Relaxed structures: YInOSe2

In YInOSe2, every In atom was replaced by Al, Sc or Ga. Each began in the structure of YInOSe2, and the atoms and the lattice relaxed within its symmetry.

YInOSe2 (P4/nmm), relaxed in HSE06 (our DFT code):
{"group": "P4/nmm", "origin": 2, "cell": {"a": 3.961, "c": 13.478}, "sites": [["In", "2c", 0.25, 0.25, 0.3837], ["O", "2a", 0.25, 0.75, 0], ["Se", "2c", 0.25, 0.25, 0.1972], ["Se", "2c", 0.25, 0.25, 0.5845], ["Y", "2c", 0.25, 0.25, 0.9198]]}

YInOSe2 (P4/nmm), relaxed in AM05 (VASP):
{"group": "P4/nmm", "origin": 2, "cell": {"a": 3.94, "c": 13.431}, "sites": [["In", "2c", 0.25, 0.25, 0.3828], ["O", "2a", 0.25, 0.75, 0], ["Se", "2c", 0.25, 0.25, 0.1948], ["Se", "2c", 0.25, 0.25, 0.5853], ["Y", "2c", 0.25, 0.25, 0.9191]]}

YInOSe2 (P4/nmm), relaxed in HISS+SOC (our DFT code):
{"group": "P4/nmm", "origin": 2, "cell": {"a": 3.953, "c": 13.412}, "sites": [["In", "2c", 0.25, 0.25, 0.3844], ["O", "2a", 0.25, 0.75, 0], ["Se", "2c", 0.25, 0.25, 0.1984], ["Se", "2c", 0.25, 0.25, 0.5841], ["Y", "2c", 0.25, 0.25, 0.9194]]}

YInOSe2 (P4/nmm), relaxed in LDA (CP2K):
{"group": "P4/nmm", "origin": 2, "cell": {"a": 3.897, "c": 13.283}, "sites": [["In", "2c", 0.25, 0.25, 0.3822], ["O", "2a", 0.25, 0.75, 0], ["Se", "2c", 0.25, 0.25, 0.1928], ["Se", "2c", 0.25, 0.25, 0.5867], ["Y", "2c", 0.25, 0.25, 0.9181]]}

YAlOSe2 (P4/nmm), unstable to distortion according to a learned potential, relaxed in PBEsol (our DFT code):
{"group": "P4/nmm", "origin": 2, "cell": {"a": 3.827, "c": 12.806}, "sites": [["Al", "2c", 0.25, 0.25, 0.3914], ["O", "2a", 0.25, 0.75, 0], ["Se", "2c", 0.25, 0.25, 0.2099], ["Se", "2c", 0.25, 0.25, 0.5845], ["Y", "2c", 0.25, 0.25, 0.9121]]}

YAlOSe2 (P4/nmm), unstable to distortion according to a learned potential, relaxed in r2SCAN (our DFT code):
{"group": "P4/nmm", "origin": 2, "cell": {"a": 3.862, "c": 12.879}, "sites": [["Al", "2c", 0.25, 0.25, 0.3919], ["O", "2a", 0.25, 0.75, 0], ["Se", "2c", 0.25, 0.25, 0.2121], ["Se", "2c", 0.25, 0.25, 0.5834], ["Y", "2c", 0.25, 0.25, 0.9125]]}

YAlOSe2 (P4/nmm), unstable to distortion according to a learned potential, relaxed in AM05 (VASP):
{"group": "P4/nmm", "origin": 2, "cell": {"a": 3.831, "c": 12.836}, "sites": [["Al", "2c", 0.25, 0.25, 0.3915], ["O", "2a", 0.25, 0.75, 0], ["Se", "2c", 0.25, 0.25, 0.2103], ["Se", "2c", 0.25, 0.25, 0.5841], ["Y", "2c", 0.25, 0.25, 0.9124]]}

YAlOSe2 (P4/nmm), unstable to distortion according to a learned potential, relaxed in HISS+SOC (our DFT code):
{"group": "P4/nmm", "origin": 2, "cell": {"a": 3.848, "c": 12.829}, "sites": [["Al", "2c", 0.25, 0.25, 0.3922], ["O", "2a", 0.25, 0.75, 0], ["Se", "2c", 0.25, 0.25, 0.2129], ["Se", "2c", 0.25, 0.25, 0.5824], ["Y", "2c", 0.25, 0.25, 0.9129]]}

YScOSe2 (P4/nmm), relaxed in PBEsol (our DFT code):
{"group": "P4/nmm", "origin": 2, "cell": {"a": 3.823, "c": 13.704}, "sites": [["O", "2a", 0.25, 0.75, 0], ["Sc", "2c", 0.25, 0.25, 0.3813], ["Se", "2c", 0.25, 0.25, 0.2017], ["Se", "2c", 0.25, 0.25, 0.5897], ["Y", "2c", 0.25, 0.25, 0.9183]]}

YScOSe2 (P4/nmm), relaxed in r2SCAN (our DFT code):
{"group": "P4/nmm", "origin": 2, "cell": {"a": 3.865, "c": 13.836}, "sites": [["O", "2a", 0.25, 0.75, 0], ["Sc", "2c", 0.25, 0.25, 0.3799], ["Se", "2c", 0.25, 0.25, 0.2016], ["Se", "2c", 0.25, 0.25, 0.5896], ["Y", "2c", 0.25, 0.25, 0.9192]]}

YScOSe2 (P4/nmm), relaxed in AM05 (VASP):
{"group": "P4/nmm", "origin": 2, "cell": {"a": 3.83, "c": 13.757}, "sites": [["O", "2a", 0.25, 0.75, 0], ["Sc", "2c", 0.25, 0.25, 0.3809], ["Se", "2c", 0.25, 0.25, 0.2017], ["Se", "2c", 0.25, 0.25, 0.5891], ["Y", "2c", 0.25, 0.25, 0.9188]]}

YScOSe2 (P4/nmm), relaxed in HISS+SOC (our DFT code):
{"group": "P4/nmm", "origin": 2, "cell": {"a": 3.862, "c": 13.768}, "sites": [["O", "2a", 0.25, 0.75, 0], ["Sc", "2c", 0.25, 0.25, 0.3794], ["Se", "2c", 0.25, 0.25, 0.2016], ["Se", "2c", 0.25, 0.25, 0.588], ["Y", "2c", 0.25, 0.25, 0.9197]]}

YGaOSe2 (P4/nmm), unstable to distortion according to a learned potential, relaxed in PBEsol (our DFT code):
{"group": "P4/nmm", "origin": 2, "cell": {"a": 3.869, "c": 12.668}, "sites": [["Ga", "2c", 0.25, 0.25, 0.3938], ["O", "2a", 0.25, 0.75, 0], ["Se", "2c", 0.25, 0.25, 0.2083], ["Se", "2c", 0.25, 0.25, 0.587], ["Y", "2c", 0.25, 0.25, 0.9121]]}

YGaOSe2 (P4/nmm), unstable to distortion according to a learned potential, relaxed in r2SCAN (our DFT code):
{"group": "P4/nmm", "origin": 2, "cell": {"a": 3.907, "c": 12.75}, "sites": [["Ga", "2c", 0.25, 0.25, 0.3942], ["O", "2a", 0.25, 0.75, 0], ["Se", "2c", 0.25, 0.25, 0.2104], ["Se", "2c", 0.25, 0.25, 0.5856], ["Y", "2c", 0.25, 0.25, 0.9126]]}

YGaOSe2 (P4/nmm), unstable to distortion according to a learned potential, relaxed in AM05 (VASP):
{"group": "P4/nmm", "origin": 2, "cell": {"a": 3.875, "c": 12.695}, "sites": [["Ga", "2c", 0.25, 0.25, 0.3938], ["O", "2a", 0.25, 0.75, 0], ["Se", "2c", 0.25, 0.25, 0.2088], ["Se", "2c", 0.25, 0.25, 0.5864], ["Y", "2c", 0.25, 0.25, 0.9124]]}

YGaOSe2 (P4/nmm), unstable to distortion according to a learned potential, relaxed in HISS+SOC (our DFT code):
{"group": "P4/nmm", "origin": 2, "cell": {"a": 3.899, "c": 12.684}, "sites": [["Ga", "2c", 0.25, 0.25, 0.3945], ["O", "2a", 0.25, 0.75, 0], ["Se", "2c", 0.25, 0.25, 0.2117], ["Se", "2c", 0.25, 0.25, 0.5841], ["Y", "2c", 0.25, 0.25, 0.9131]]}

YGaOSe2 (P4/nmm), unstable to distortion according to a learned potential, relaxed in LDA (CP2K):
{"group": "P4/nmm", "origin": 2, "cell": {"a": 3.833, "c": 12.565}, "sites": [["Ga", "2c", 0.25, 0.25, 0.3933], ["O", "2a", 0.25, 0.75, 0], ["Se", "2c", 0.25, 0.25, 0.2068], ["Se", "2c", 0.25, 0.25, 0.5878], ["Y", "2c", 0.25, 0.25, 0.9115]]}

YGaOSe2 (P4/nmm), held on the lattice of YInOSe2, relaxed in HSE06 (our DFT code):
{"group": "P4/nmm", "origin": 2, "cell": {"a": 3.962, "c": 13.476}, "sites": [["Ga", "2c", 0.25, 0.25, 0.3932], ["O", "2a", 0.25, 0.75, 0], ["Se", "2c", 0.25, 0.25, 0.2142], ["Se", "2c", 0.25, 0.25, 0.5789], ["Y", "2c", 0.25, 0.25, 0.9174]]}

YGaOSe2 (P4/nmm), held on the lattice of YInOSe2, relaxed in PBEsol (our DFT code):
{"group": "P4/nmm", "origin": 2, "cell": {"a": 3.933, "c": 13.392}, "sites": [["Ga", "2c", 0.25, 0.25, 0.392], ["O", "2a", 0.25, 0.75, 0], ["Se", "2c", 0.25, 0.25, 0.2111], ["Se", "2c", 0.25, 0.25, 0.5808], ["Y", "2c", 0.25, 0.25, 0.9166]]}

YGaOSe2 (P4/nmm), held on the lattice of YInOSe2, relaxed in r2SCAN (our DFT code):
{"group": "P4/nmm", "origin": 2, "cell": {"a": 3.968, "c": 13.487}, "sites": [["Ga", "2c", 0.25, 0.25, 0.3929], ["O", "2a", 0.25, 0.75, 0], ["Se", "2c", 0.25, 0.25, 0.2137], ["Se", "2c", 0.25, 0.25, 0.5799], ["Y", "2c", 0.25, 0.25, 0.9168]]}

YGaOSe2 (P4/nmm), held on the lattice of YInOSe2, relaxed in AM05 (VASP):
{"group": "P4/nmm", "origin": 2, "cell": {"a": 3.941, "c": 13.426}, "sites": [["Ga", "2c", 0.25, 0.25, 0.3922], ["O", "2a", 0.25, 0.75, 0], ["Se", "2c", 0.25, 0.25, 0.2118], ["Se", "2c", 0.25, 0.25, 0.5802], ["Y", "2c", 0.25, 0.25, 0.9169]]}

YGaOSe2 (P4/nmm), held on the lattice of YInOSe2, relaxed in HISS+SOC (our DFT code):
{"group": "P4/nmm", "origin": 2, "cell": {"a": 3.953, "c": 13.412}, "sites": [["Ga", "2c", 0.25, 0.25, 0.3939], ["O", "2a", 0.25, 0.75, 0], ["Se", "2c", 0.25, 0.25, 0.2157], ["Se", "2c", 0.25, 0.25, 0.5782], ["Y", "2c", 0.25, 0.25, 0.917]]}
